Relaxed structures from a DFT study of interstitial H near the interface of pseudomorphic Al0.25Ga0.75N on GaN(0001)

They can include metastable forms and reference structures, such as a clean host or a free molecule. Learned potentials proposed many of the starting structures, and made any amorphous part.

A periodic cell (Al20Ga140HN160, charge +1), relaxed in HSE06:
321
Lattice="12.7344 0 0 0 11.0283 0 0 0 25.7721" pbc="T T T"
N 3.176 1.841 0.668
N 6.358 1.846 0.715
N 9.544 1.845 0.67
N 12.726 1.844 0.713
N 1.58 4.596 0.711
N 4.762 4.598 0.705
N 7.943 4.602 0.719
N 11.134 4.598 0.713
N 3.147 7.375 0.692
N 6.359 7.365 0.659
N 9.542 7.361 0.715
N 12.723 7.355 0.668
N 1.585 10.114 0.712
N 4.768 10.114 0.712
N 7.956 10.115 0.713
N 11.135 10.113 0.713
Ga 4.736 6.463 1.179
Ga 1.585 0.926 1.329
Ga 4.763 0.928 1.332
Ga 7.96 0.929 1.331
Ga 11.13 0.926 1.333
Ga 3.168 3.67 1.326
Ga 6.356 3.676 1.34
Ga 9.541 3.676 1.335
Ga 12.721 3.677 1.345
Ga 1.566 6.434 1.319
Ga 7.952 6.446 1.327
Ga 11.138 6.437 1.33
Ga 3.175 9.208 1.332
Ga 6.364 9.199 1.327
Ga 9.547 9.198 1.347
Ga 12.726 9.188 1.33
H 5.735 5.864 2.931
N 4.896 6.371 3.245
N 1.586 0.906 3.291
N 4.768 0.926 3.294
N 7.961 0.935 3.291
N 11.136 0.921 3.293
N 3.153 3.653 3.292
N 6.345 3.69 3.308
N 9.539 3.683 3.296
N 12.724 3.673 3.301
N 1.61 6.423 3.285
N 7.942 6.447 3.3
N 11.148 6.432 3.291
N 0.003 9.181 3.291
N 3.203 9.174 3.294
N 6.374 9.224 3.293
N 9.55 9.193 3.303
Ga 3.165 1.813 3.941
Ga 6.369 1.833 3.935
Ga 9.553 1.847 3.938
Ga 12.727 1.832 3.934
Ga 1.573 4.582 3.94
Ga 7.958 4.598 3.949
Ga 11.135 4.594 3.935
Ga 9.563 7.355 3.934
Ga 12.73 7.351 3.935
Ga 1.585 10.104 3.932
Ga 4.78 10.126 3.941
Ga 7.977 10.137 3.937
Ga 11.146 10.111 3.933
Ga 4.716 4.465 4.014
Ga 3.125 7.381 3.95
Ga 6.453 7.463 4.012
N 0.001 1.834 5.888
N 3.18 1.835 5.893
N 6.366 1.839 5.889
N 9.551 1.84 5.891
N 1.59 4.591 5.89
N 4.766 4.584 5.921
N 7.955 4.598 5.897
N 11.141 4.595 5.889
N 0.009 7.348 5.886
N 3.203 7.339 5.869
N 6.374 7.365 5.921
N 9.553 7.352 5.888
N 1.598 10.1 5.884
N 4.779 10.111 5.891
N 7.961 10.113 5.891
N 11.146 10.108 5.887
Ga 1.587 0.912 6.533
Ga 4.774 0.922 6.537
Ga 7.962 0.923 6.535
Ga 11.142 0.917 6.531
Ga 9.552 3.676 6.535
Ga 12.728 3.671 6.533
Ga 1.591 6.424 6.534
Ga 4.785 6.428 6.544
Ga 7.974 6.431 6.548
Ga 11.146 6.431 6.531
Ga 0.001 9.188 6.53
Ga 3.19 9.193 6.534
Ga 9.555 9.192 6.533
Ga 3.164 3.663 6.558
Ga 6.376 3.668 6.55
Ga 6.372 9.212 6.556
N 1.591 0.915 8.483
N 4.774 0.919 8.486
N 7.958 0.92 8.485
N 11.142 0.918 8.482
N -0.001 3.675 8.485
N 3.179 3.673 8.496
N 6.367 3.675 8.495
N 9.55 3.677 8.485
N 1.596 6.433 8.479
N 4.777 6.432 8.485
N 7.961 6.433 8.491
N 11.144 6.433 8.482
N 0.001 9.189 8.48
N 3.185 9.185 8.482
N 6.368 9.194 8.496
N 9.551 9.19 8.485
Ga 3.18 1.833 9.131
Ga 6.367 1.834 9.133
Ga 9.551 1.839 9.125
Ga 12.733 1.835 9.126
Ga 1.588 4.596 9.132
Ga 4.773 4.594 9.134
Ga 7.962 4.595 9.134
Ga 11.141 4.596 9.127
Ga 3.184 7.35 9.132
Ga 0.001 7.352 9.123
Ga 6.369 7.354 9.131
Ga 9.555 7.353 9.13
Ga 1.59 10.107 9.126
Ga 4.774 10.111 9.133
Ga 7.962 10.113 9.133
Ga 11.145 10.11 9.125
N -0.001 1.836 11.078
N 3.182 1.837 11.077
N 6.365 1.835 11.083
N 9.549 1.839 11.074
N 1.591 4.598 11.081
N 4.771 4.597 11.082
N 7.96 4.597 11.083
N 11.139 4.597 11.079
N 3.183 7.349 11.08
N 0 7.352 11.072
N 6.366 7.353 11.077
N 9.55 7.35 11.081
N 1.589 10.11 11.077
N 4.775 10.111 11.082
N 7.956 10.112 11.082
N 11.144 10.111 11.078
Ga 1.591 0.919 11.722
Ga 4.771 0.92 11.725
Ga 7.96 0.922 11.724
Ga 11.139 0.92 11.721
Ga 3.18 3.674 11.723
Ga 6.365 3.676 11.713
Ga 9.55 3.674 11.723
Ga 12.731 3.676 11.71
Ga 1.588 6.435 11.723
Ga 4.776 6.435 11.725
Ga 7.957 6.435 11.724
Ga 11.144 6.435 11.722
Ga 3.181 9.191 11.712
Ga 6.366 9.189 11.723
Ga 9.551 9.191 11.711
Ga 12.733 9.188 11.72
N 1.618 0.937 13.679
N 4.742 0.937 13.681
N 7.986 0.938 13.68
N 11.109 0.938 13.678
N 3.18 3.643 13.68
N 9.548 3.643 13.679
N 6.364 3.678 13.657
N 12.731 3.677 13.655
N 1.559 6.452 13.679
N 4.802 6.452 13.681
N 7.926 6.452 13.68
N 11.17 6.452 13.678
N 3.18 9.191 13.656
N 6.364 9.157 13.68
N 9.548 9.192 13.656
N 12.731 9.157 13.678
Al 3.18 1.839 14.284
Ga 6.364 1.841 14.298
Al 9.548 1.84 14.283
Ga 12.731 1.841 14.297
Ga 1.587 4.595 14.297
Ga 4.774 4.596 14.298
Ga 7.954 4.596 14.298
Ga 11.141 4.596 14.297
Ga 3.18 7.355 14.299
Al 6.364 7.354 14.284
Ga 9.548 7.356 14.297
Al 12.731 7.354 14.283
Ga 1.59 10.109 14.297
Ga 4.771 10.109 14.298
Ga 7.958 10.11 14.297
Ga 11.138 10.11 14.297
N 3.179 1.84 16.177
N 9.547 1.84 16.177
N 6.363 7.354 16.178
N 12.73 7.354 16.177
N 6.363 1.875 16.253
N 12.73 1.875 16.252
N 1.557 4.58 16.253
N 4.801 4.58 16.253
N 7.924 4.58 16.253
N 11.168 4.58 16.252
N 3.179 7.389 16.253
N 9.546 7.389 16.252
N 1.617 10.094 16.252
N 4.741 10.094 16.253
N 7.985 10.094 16.252
N 11.108 10.094 16.251
Al 12.729 3.678 16.85
Al 9.546 9.193 16.85
Ga 1.594 0.926 16.854
Ga 4.764 0.926 16.854
Ga 7.962 0.926 16.854
Ga 11.131 0.925 16.854
Ga 3.179 3.67 16.854
Al 6.362 3.679 16.851
Ga 9.546 3.67 16.854
Ga 1.58 6.44 16.854
Ga 4.778 6.44 16.855
Ga 7.947 6.44 16.855
Ga 11.145 6.439 16.854
Al 3.179 9.193 16.851
Ga 6.363 9.184 16.855
Ga 12.729 9.184 16.854
N 6.361 3.68 18.744
N 12.728 3.679 18.743
N 3.177 9.193 18.744
N 9.545 9.194 18.743
N 1.618 0.941 18.811
N 4.737 0.941 18.811
N 7.986 0.941 18.812
N 11.104 0.941 18.812
N 3.178 3.642 18.813
N 9.545 3.642 18.812
N 1.553 6.455 18.813
N 4.802 6.455 18.814
N 7.921 6.455 18.813
N 11.169 6.455 18.811
N 6.362 9.156 18.813
N 12.728 9.156 18.811
Al 3.177 1.841 19.41
Ga 6.362 1.849 19.411
Al 9.545 1.841 19.412
Ga 12.728 1.849 19.411
Ga 1.578 4.594 19.41
Ga 4.776 4.594 19.412
Ga 7.947 4.594 19.411
Ga 11.143 4.595 19.412
Ga 3.177 7.363 19.412
Al 6.362 7.356 19.412
Ga 9.545 7.364 19.411
Al 12.727 7.356 19.41
Ga 1.591 10.109 19.41
Ga 4.763 10.109 19.41
Ga 7.961 10.109 19.411
Ga 11.13 10.109 19.412
N 3.176 1.841 21.302
N 9.544 1.843 21.304
N 6.36 7.356 21.306
N 12.725 7.357 21.302
N 6.361 1.879 21.373
N 12.727 1.879 21.372
N 1.551 4.579 21.371
N 4.8 4.581 21.376
N 7.92 4.58 21.373
N 11.167 4.581 21.373
N 3.176 7.394 21.375
N 9.544 7.394 21.372
N 1.615 10.096 21.371
N 4.737 10.096 21.371
N 7.986 10.096 21.372
N 11.103 10.095 21.373
Ga 1.591 0.928 21.968
Ga 4.761 0.928 21.968
Ga 7.96 0.928 21.97
Ga 11.128 0.927 21.97
Ga 3.174 3.67 21.965
Al 6.362 3.679 21.97
Ga 9.543 3.672 21.971
Al 12.725 3.679 21.971
Ga 1.573 6.439 21.963
Ga 4.775 6.442 21.967
Ga 7.947 6.441 21.967
Ga 11.142 6.441 21.969
Al 3.176 9.198 21.965
Ga 6.361 9.189 21.965
Al 9.544 9.195 21.972
Ga 12.726 9.186 21.969
N 1.617 0.944 23.931
N 4.734 0.945 23.931
N 7.986 0.945 23.932
N 11.1 0.943 23.932
N 3.172 3.638 23.928
N 9.541 3.642 23.933
N 6.361 3.679 23.868
N 12.724 3.68 23.869
N 1.542 6.454 23.926
N 4.799 6.459 23.939
N 7.919 6.457 23.93
N 11.167 6.457 23.931
N 3.175 9.202 23.863
N 6.361 9.16 23.928
N 9.543 9.195 23.869
N 12.726 9.155 23.931
Al 3.174 1.84 24.535
Ga 6.361 1.846 24.525
Al 9.544 1.844 24.538
Ga 12.725 1.847 24.526
Ga 1.576 4.594 24.522
Ga 4.769 4.586 24.508
Ga 7.947 4.598 24.528
Ga 11.137 4.597 24.527
Ga 3.159 7.37 24.494
Al 6.367 7.364 24.519
Ga 9.544 7.363 24.525
Al 12.722 7.357 24.534
Ga 1.585 10.114 24.523
Ga 4.765 10.114 24.522
Ga 7.959 10.114 24.526
Ga 11.131 10.112 24.527

A periodic cell (Al20Ga140HN160, net moment 1 μB), relaxed in HSE06:
321
Lattice="12.7344 0 0 0 11.0283 0 0 0 25.7721" pbc="T T T"
N 0 1.841 0.707
N 3.183 1.84 0.661
N 6.368 1.842 0.705
N 9.551 1.838 0.663
N 1.589 4.594 0.705
N 4.777 4.594 0.705
N 7.958 4.594 0.705
N 11.144 4.595 0.707
N -0.001 7.354 0.661
N 3.183 7.355 0.704
N 6.368 7.353 0.66
N 9.552 7.356 0.705
N 1.593 10.11 0.705
N 4.774 10.11 0.705
N 7.962 10.109 0.705
N 11.141 10.109 0.707
Ga 1.597 0.923 1.33
Ga 4.771 0.925 1.326
Ga 7.964 0.923 1.33
Ga 11.138 0.922 1.331
Ga 0 3.676 1.343
Ga 3.183 3.672 1.33
Ga 6.367 3.677 1.343
Ga 9.551 3.671 1.33
Ga 1.585 6.436 1.326
Ga 4.78 6.436 1.326
Ga 7.956 6.436 1.326
Ga 11.147 6.437 1.33
Ga 0 9.185 1.33
Ga 3.183 9.191 1.339
Ga 6.368 9.186 1.326
Ga 9.551 9.191 1.343
N 1.594 0.921 3.288
N 4.773 0.927 3.281
N 7.96 0.921 3.288
N 11.141 0.92 3.288
N -0.001 3.676 3.296
N 3.183 3.676 3.287
N 6.367 3.678 3.295
N 9.551 3.673 3.288
N 1.585 6.433 3.281
N 4.777 6.435 3.282
N 7.961 6.433 3.281
N 11.144 6.434 3.287
N 0 9.189 3.288
N 3.183 9.192 3.29
N 6.368 9.19 3.282
N 9.55 9.191 3.296
Ga 0 1.837 3.925
Ga 3.183 1.84 3.927
Ga 6.367 1.839 3.924
Ga 9.551 1.838 3.928
Ga 1.592 4.596 3.924
Ga 4.774 4.598 3.925
Ga 7.961 4.596 3.924
Ga 11.142 4.596 3.925
Ga 3.18 7.35 3.912
Ga -0.001 7.353 3.927
Ga 6.371 7.351 3.916
Ga 9.551 7.352 3.924
Ga 1.592 10.11 3.925
Ga 4.776 10.115 3.912
Ga 7.957 10.11 3.925
Ga 11.143 10.11 3.925
N 0 1.837 5.883
N 3.182 1.843 5.883
N 6.369 1.843 5.882
N 9.551 1.837 5.884
N 1.589 4.594 5.881
N 4.775 4.599 5.883
N 7.962 4.594 5.881
N 11.142 4.595 5.882
N 3.165 7.342 5.862
N 6.386 7.343 5.864
N 9.554 7.353 5.881
N 12.731 7.353 5.883
N 1.593 10.109 5.883
N 4.776 10.133 5.862
N 7.957 10.109 5.883
N 11.143 10.11 5.883
Ga 1.592 0.919 6.518
Ga 4.776 0.928 6.516
Ga 7.958 0.919 6.518
Ga 11.143 0.918 6.519
Ga -0.001 3.675 6.518
Ga 3.183 3.681 6.519
Ga 6.368 3.68 6.518
Ga 9.552 3.675 6.518
Ga 1.586 6.43 6.516
Ga 4.775 6.442 6.513
Ga 7.966 6.431 6.516
Ga 11.142 6.433 6.518
Ga 0.001 9.191 6.518
Ga 3.19 9.187 6.512
Ga 6.36 9.188 6.513
Ga 9.55 9.191 6.518
H 4.774 8.273 7.425
N 1.588 0.922 8.475
N 4.776 0.92 8.474
N 7.962 0.922 8.475
N 11.143 0.92 8.476
N -0.001 3.678 8.477
N 3.181 3.674 8.476
N 6.369 3.673 8.478
N 9.552 3.679 8.475
N 1.591 6.433 8.474
N 4.775 6.415 8.493
N 7.96 6.433 8.474
N 11.142 6.434 8.475
N 3.167 9.2 8.495
N 6.383 9.201 8.493
N 9.554 9.191 8.477
N 12.731 9.191 8.475
Ga 3.181 1.836 9.11
Ga 6.369 1.835 9.113
Ga 9.553 1.842 9.11
Ga 12.732 1.841 9.113
Ga 1.593 4.596 9.112
Ga 4.774 4.579 9.12
Ga 7.96 4.596 9.112
Ga 11.141 4.598 9.112
Ga 3.178 7.348 9.12
Ga 6.373 7.35 9.118
Ga -0.001 7.353 9.11
Ga 9.551 7.352 9.112
Ga 1.576 10.119 9.121
Ga 4.777 10.116 9.12
Ga 7.973 10.119 9.12
Ga 11.144 10.112 9.113
N -0.001 1.837 11.07
N 3.183 1.838 11.065
N 6.368 1.835 11.071
N 9.551 1.84 11.065
N 1.594 4.597 11.07
N 4.773 4.593 11.076
N 7.961 4.597 11.07
N 11.14 4.598 11.07
N 3.183 7.35 11.075
N 0 7.353 11.065
N 6.368 7.352 11.069
N 9.551 7.351 11.07
N 1.586 10.114 11.076
N 4.778 10.112 11.075
N 7.96 10.114 11.076
N 11.145 10.112 11.071
Ga 1.592 0.923 11.711
Ga 4.773 0.922 11.711
Ga 7.962 0.923 11.711
Ga 11.14 0.922 11.709
Ga -0.001 3.678 11.697
Ga 3.182 3.673 11.711
Ga 6.369 3.675 11.699
Ga 9.551 3.675 11.708
Ga 1.588 6.434 11.71
Ga 4.777 6.433 11.709
Ga 7.958 6.434 11.71
Ga 11.145 6.435 11.708
Ga 3.182 9.192 11.698
Ga 6.369 9.19 11.709
Ga 9.553 9.191 11.7
Ga 12.732 9.188 11.711
N 0 3.677 13.645
N 6.368 3.676 13.647
N 3.183 9.191 13.646
N 9.551 9.191 13.647
N 1.622 0.938 13.671
N 4.745 0.938 13.671
N 7.989 0.938 13.671
N 11.112 0.937 13.669
N 3.183 3.642 13.671
N 9.551 3.642 13.669
N 1.561 6.451 13.67
N 4.806 6.451 13.67
N 7.929 6.451 13.67
N 11.173 6.452 13.669
N -0.001 9.156 13.671
N 6.367 9.157 13.67
Ga 0 1.841 14.286
Al 3.183 1.839 14.274
Ga 6.367 1.841 14.287
Al 9.551 1.839 14.272
Ga 1.59 4.595 14.287
Ga 4.777 4.595 14.286
Ga 7.958 4.595 14.287
Ga 11.144 4.595 14.286
Al 0 7.353 14.273
Ga 3.184 7.355 14.286
Al 6.367 7.353 14.272
Ga 9.551 7.355 14.287
Ga 1.593 10.109 14.286
Ga 4.774 10.109 14.286
Ga 7.961 10.109 14.286
Ga 11.141 10.11 14.287
N 3.184 1.839 16.168
N 9.551 1.839 16.167
N 0 1.874 16.242
N 6.367 1.874 16.243
N 1.561 4.578 16.243
N 4.806 4.578 16.242
N 7.929 4.578 16.243
N 11.173 4.579 16.242
N 0 7.353 16.167
N 3.184 7.388 16.242
N 6.367 7.353 16.167
N 9.551 7.388 16.243
N 1.622 10.093 16.242
N 4.745 10.092 16.242
N 7.989 10.093 16.242
N 11.112 10.093 16.243
Ga 1.599 0.924 16.845
Ga 4.768 0.924 16.846
Ga 7.966 0.924 16.846
Ga 11.135 0.924 16.846
Al 0 3.677 16.841
Ga 3.184 3.669 16.845
Al 6.367 3.677 16.841
Ga 9.551 3.669 16.846
Ga 1.585 6.438 16.845
Ga 4.783 6.438 16.845
Ga 7.952 6.438 16.845
Ga 11.15 6.438 16.846
Ga 0 9.183 16.845
Al 3.184 9.191 16.841
Ga 6.367 9.183 16.845
Al 9.551 9.191 16.841
N 0 3.677 18.733
N 6.367 3.677 18.733
N 3.183 9.191 18.733
N 9.551 9.191 18.733
N 1.624 0.939 18.802
N 4.743 0.938 18.802
N 7.992 0.939 18.802
N 11.11 0.939 18.802
N 3.183 3.639 18.802
N 9.551 3.639 18.802
N 1.559 6.453 18.802
N 4.808 6.453 18.802
N 7.927 6.453 18.802
N 11.175 6.453 18.802
N 0 9.153 18.802
N 6.367 9.154 18.802
Ga 0 1.847 19.406
Al 3.184 1.839 19.405
Ga 6.367 1.847 19.406
Al 9.551 1.839 19.405
Ga 1.585 4.592 19.406
Ga 4.782 4.592 19.406
Ga 7.952 4.592 19.406
Ga 11.149 4.592 19.406
Al 0 7.353 19.405
Ga 3.184 7.361 19.406
Al 6.367 7.353 19.405
Ga 9.551 7.361 19.406
Ga 1.599 10.106 19.406
Ga 4.769 10.106 19.406
Ga 7.966 10.106 19.406
Ga 11.136 10.106 19.406
N 3.184 1.839 21.294
N 9.551 1.839 21.294
N 0 7.353 21.294
N 6.367 7.353 21.294
N 0 1.876 21.364
N 6.367 1.876 21.363
N 1.559 4.577 21.363
N 4.808 4.577 21.363
N 7.927 4.577 21.363
N 11.175 4.577 21.364
N 3.184 7.39 21.363
N 9.551 7.39 21.363
N 1.624 10.091 21.363
N 4.743 10.091 21.363
N 7.991 10.091 21.363
N 11.11 10.091 21.363
Ga 1.599 0.924 21.967
Ga 4.768 0.924 21.966
Ga 7.967 0.924 21.967
Ga 11.135 0.924 21.967
Al 0 3.677 21.968
Ga 3.184 3.668 21.966
Al 6.367 3.677 21.967
Ga 9.551 3.668 21.967
Ga 1.584 6.438 21.966
Ga 4.783 6.438 21.966
Ga 7.952 6.438 21.966
Ga 11.15 6.438 21.966
Ga 0 9.182 21.966
Al 3.183 9.191 21.968
Ga 6.367 9.182 21.966
Al 9.551 9.191 21.968
N 1.626 0.94 23.923
N 4.741 0.94 23.923
N 7.994 0.94 23.923
N 11.108 0.939 23.924
N 3.183 3.637 23.922
N 9.551 3.637 23.923
N -0.001 3.676 23.861
N 6.367 3.677 23.86
N 1.557 6.453 23.923
N 4.81 6.454 23.923
N 7.925 6.453 23.923
N 11.177 6.453 23.923
N 0 9.152 23.923
N 3.183 9.191 23.861
N 6.367 9.152 23.923
N 9.551 9.191 23.861
Ga 0 1.844 24.526
Al 3.183 1.839 24.534
Ga 6.368 1.844 24.524
Al 9.551 1.839 24.535
Ga 1.587 4.593 24.524
Ga 4.78 4.593 24.524
Ga 7.955 4.593 24.524
Ga 11.147 4.593 24.526
Al 0 7.353 24.534
Ga 3.183 7.358 24.524
Al 6.367 7.353 24.533
Ga 9.551 7.358 24.524
Ga 1.596 10.108 24.525
Ga 4.771 10.108 24.524
Ga 7.964 10.108 24.525
Ga 11.138 10.107 24.526

A periodic cell (Al20Ga140HN160, charge -1), relaxed in HSE06:
321
Lattice="12.7344 0 0 0 11.0283 0 0 0 25.7721" pbc="T T T"
N 0 1.838 0.709
N 3.179 1.843 0.657
N 6.372 1.845 0.702
N 9.551 1.836 0.665
N 1.589 4.59 0.7
N 4.777 4.593 0.698
N 7.958 4.59 0.701
N 11.144 4.593 0.707
N 3.181 7.354 0.696
N 6.37 7.352 0.652
N 9.554 7.358 0.701
N 12.73 7.356 0.656
N 1.591 10.111 0.701
N 4.774 10.113 0.697
N 7.963 10.111 0.701
N 11.141 10.107 0.71
Ga 1.599 0.92 1.342
Ga 4.77 0.931 1.325
Ga 7.962 0.92 1.342
Ga 11.137 0.92 1.341
Ga 3.185 3.675 1.339
Ga 9.55 3.668 1.337
Ga 1.581 6.434 1.323
Ga 4.78 6.436 1.325
Ga 7.959 6.434 1.323
Ga 11.147 6.437 1.336
Ga 0.002 9.186 1.342
Ga 3.183 9.192 1.339
Ga 6.368 9.187 1.327
Ga 0 3.674 1.351
Ga 6.365 3.68 1.352
Ga 9.548 9.192 1.355
N 1.598 0.917 3.295
N 4.773 0.944 3.265
N 7.956 0.917 3.295
N 11.14 0.916 3.293
N 3.186 3.685 3.291
N 6.364 3.687 3.299
N 9.552 3.667 3.29
N 12.733 3.67 3.298
N 1.573 6.426 3.264
N 4.777 6.438 3.267
N 7.973 6.426 3.264
N 11.144 6.431 3.288
N 0.005 9.19 3.295
N 3.185 9.192 3.276
N 6.366 9.19 3.269
N 9.546 9.192 3.303
Ga 0.003 1.83 3.936
Ga 3.186 1.848 3.936
Ga 6.364 1.847 3.933
Ga 9.548 1.831 3.939
Ga 1.591 4.597 3.93
Ga 7.962 4.597 3.93
Ga 11.142 4.592 3.932
Ga 3.171 7.346 3.902
Ga 6.38 7.347 3.906
Ga 9.55 7.35 3.93
Ga 0 7.351 3.933
Ga 4.776 10.129 3.903
Ga 11.143 10.105 3.939
Ga 4.774 4.618 3.953
Ga 1.608 10.102 3.955
Ga 7.941 10.102 3.955
N 3.112 7.313 5.816
N 6.438 7.314 5.818
N 4.776 10.198 5.817
N 0.002 1.824 5.891
N 9.549 1.825 5.892
N 3.177 1.866 5.888
N 6.374 1.865 5.887
N 1.578 4.585 5.884
N 4.775 4.641 5.904
N 7.973 4.585 5.884
N 11.142 4.588 5.888
N 9.565 7.351 5.884
N 12.72 7.351 5.886
N 1.625 10.092 5.905
N 7.925 10.092 5.905
N 11.143 10.101 5.892
Ga 1.607 0.903 6.523
Ga 4.776 0.947 6.508
Ga 7.943 0.903 6.523
Ga 11.143 0.908 6.525
Ga 0 3.664 6.522
Ga 3.192 3.705 6.523
Ga 6.358 3.704 6.523
Ga 9.55 3.664 6.523
Ga 1.575 6.425 6.508
Ga 7.976 6.426 6.508
Ga 11.142 6.431 6.523
Ga 0.02 9.191 6.523
Ga 9.53 9.191 6.522
Ga 4.775 6.559 6.555
Ga 3.291 9.132 6.556
Ga 6.261 9.133 6.556
H 4.774 8.275 7.205
N 1.583 0.925 8.484
N 4.775 0.916 8.476
N 7.966 0.925 8.484
N 11.143 0.921 8.485
N 3.179 3.668 8.485
N 6.371 3.668 8.488
N 9.552 3.68 8.482
N 12.733 3.68 8.484
N 1.594 6.435 8.476
N 4.775 6.385 8.538
N 7.957 6.435 8.476
N 11.142 6.435 8.483
N 3.141 9.216 8.541
N 6.409 9.216 8.538
N 9.558 9.191 8.486
N 12.727 9.192 8.484
Ga -0.001 1.842 9.114
Ga 3.182 1.831 9.108
Ga 6.368 1.83 9.11
Ga 9.551 1.843 9.111
Ga 1.597 4.6 9.111
Ga 4.774 4.573 9.131
Ga 7.956 4.6 9.111
Ga 11.141 4.6 9.112
Ga 0.005 7.354 9.108
Ga 3.195 7.358 9.114
Ga 6.356 7.359 9.111
Ga 9.546 7.353 9.111
Ga 1.571 10.121 9.131
Ga 4.776 10.098 9.114
Ga 7.977 10.121 9.131
Ga 11.144 10.109 9.113
N 3.182 1.836 11.072
N 6.369 1.833 11.077
N 9.552 1.842 11.072
N 12.733 1.839 11.078
N 1.594 4.597 11.076
N 4.773 4.583 11.096
N 7.961 4.597 11.076
N 11.14 4.599 11.075
N 3.182 7.349 11.085
N 0 7.354 11.071
N 6.369 7.352 11.079
N 9.551 7.351 11.076
N 1.578 10.118 11.096
N 4.778 10.113 11.085
N 7.968 10.118 11.096
N 11.145 10.112 11.078
Ga 1.591 0.924 11.714
Ga 4.773 0.92 11.709
Ga 7.963 0.924 11.714
Ga 11.14 0.922 11.708
Ga 0 3.679 11.696
Ga 3.181 3.67 11.712
Ga 6.37 3.672 11.701
Ga 9.551 3.677 11.707
Ga 1.591 6.436 11.708
Ga 4.777 6.431 11.704
Ga 7.956 6.436 11.708
Ga 11.145 6.437 11.706
Ga 3.18 9.193 11.692
Ga 6.37 9.191 11.704
Ga 9.554 9.191 11.703
Ga 12.731 9.188 11.714
N -0.001 3.678 13.649
N 1.621 0.94 13.679
N 4.745 0.939 13.676
N 7.99 0.94 13.679
N 11.112 0.937 13.675
N 3.181 3.641 13.678
N 9.551 3.643 13.674
N 6.37 3.676 13.654
N 1.56 6.451 13.675
N 4.806 6.45 13.674
N 7.93 6.45 13.675
N 11.173 6.451 13.673
N 3.182 9.192 13.65
N 6.368 9.157 13.675
N 9.553 9.19 13.655
N 12.732 9.155 13.679
Ga -0.001 1.842 14.286
Al 3.184 1.839 14.274
Ga 6.367 1.84 14.287
Al 9.552 1.84 14.273
Ga 1.589 4.595 14.286
Ga 4.777 4.595 14.283
Ga 7.958 4.595 14.286
Ga 11.144 4.596 14.284
Al 0 7.352 14.273
Ga 3.184 7.355 14.282
Al 6.367 7.353 14.269
Ga 9.551 7.354 14.286
Ga 1.593 10.109 14.284
Ga 4.774 10.109 14.282
Ga 7.96 10.109 14.284
Ga 11.141 10.11 14.288
N 3.184 1.839 16.171
N 9.552 1.84 16.17
N 0 1.875 16.246
N 6.367 1.873 16.247
N 1.561 4.578 16.245
N 4.806 4.578 16.244
N 7.929 4.578 16.245
N 11.173 4.579 16.244
N 0 7.353 16.17
N 3.183 7.388 16.243
N 6.368 7.353 16.168
N 9.551 7.388 16.246
N 1.622 10.093 16.245
N 4.745 10.092 16.244
N 7.99 10.093 16.245
N 11.112 10.093 16.247
Ga 1.599 0.924 16.844
Ga 4.768 0.923 16.844
Ga 7.967 0.924 16.844
Ga 11.136 0.924 16.846
Al 0 3.677 16.841
Ga 3.184 3.669 16.844
Al 6.367 3.677 16.84
Ga 9.551 3.669 16.845
Ga 1.585 6.438 16.843
Ga 4.782 6.438 16.842
Ga 7.952 6.438 16.844
Ga 11.15 6.438 16.845
Ga 0 9.183 16.844
Al 3.184 9.191 16.839
Ga 6.367 9.183 16.842
Al 9.551 9.191 16.84
N -0.001 3.677 18.734
N 6.367 3.677 18.733
N 3.183 9.191 18.732
N 9.551 9.191 18.733
N 1.624 0.939 18.802
N 4.743 0.938 18.802
N 7.992 0.939 18.802
N 11.11 0.939 18.803
N 3.183 3.639 18.802
N 9.551 3.639 18.803
N 1.559 6.453 18.802
N 4.808 6.453 18.8
N 7.927 6.453 18.802
N 11.175 6.452 18.803
N 0 9.153 18.802
N 6.367 9.153 18.801
Ga 0 1.847 19.406
Al 3.184 1.839 19.403
Ga 6.367 1.846 19.404
Al 9.551 1.839 19.405
Ga 1.585 4.592 19.405
Ga 4.782 4.592 19.404
Ga 7.953 4.592 19.405
Ga 11.149 4.592 19.406
Al 0 7.353 19.404
Ga 3.184 7.361 19.404
Al 6.367 7.353 19.403
Ga 9.551 7.361 19.405
Ga 1.599 10.106 19.405
Ga 4.769 10.106 19.404
Ga 7.966 10.106 19.405
Ga 11.136 10.106 19.405
N 3.183 1.839 21.291
N 9.552 1.839 21.293
N 0 7.353 21.292
N 6.368 7.353 21.291
N 0 1.876 21.363
N 6.368 1.876 21.361
N 1.559 4.577 21.361
N 4.808 4.577 21.36
N 7.927 4.577 21.361
N 11.175 4.577 21.362
N 3.183 7.39 21.36
N 9.551 7.391 21.362
N 1.624 10.092 21.361
N 4.743 10.092 21.361
N 7.992 10.092 21.361
N 11.11 10.092 21.362
Ga 1.599 0.924 21.967
Ga 4.768 0.925 21.967
Ga 7.967 0.924 21.967
Ga 11.135 0.924 21.97
Al -0.001 3.676 21.969
Ga 3.184 3.668 21.965
Al 6.367 3.677 21.966
Ga 9.551 3.667 21.968
Ga 1.584 6.438 21.966
Ga 4.783 6.438 21.965
Ga 7.952 6.438 21.966
Ga 11.15 6.438 21.967
Ga 0 9.183 21.967
Al 3.183 9.191 21.966
Ga 6.367 9.183 21.966
Al 9.551 9.191 21.968
N 1.625 0.94 23.92
N 4.741 0.942 23.92
N 7.994 0.94 23.92
N 11.108 0.939 23.924
N 3.183 3.637 23.917
N 9.552 3.635 23.922
N -0.001 3.675 23.86
N 6.367 3.677 23.855
N 1.556 6.453 23.919
N 4.81 6.454 23.917
N 7.926 6.453 23.919
N 11.177 6.452 23.92
N -0.001 9.152 23.92
N 3.183 9.192 23.856
N 6.368 9.152 23.918
N 9.552 9.192 23.858
Ga 0 1.843 24.532
Al 3.182 1.841 24.536
Ga 6.369 1.846 24.527
Al 9.551 1.837 24.54
Ga 1.587 4.591 24.526
Ga 4.78 4.592 24.525
Ga 7.954 4.591 24.526
Ga 11.147 4.593 24.53
Ga 3.183 7.358 24.523
Al 6.368 7.353 24.532
Ga 9.552 7.36 24.527
Al 12.733 7.354 24.535
Ga 1.595 10.108 24.527
Ga 4.771 10.109 24.524
Ga 7.965 10.108 24.527
Ga 11.138 10.106 24.533
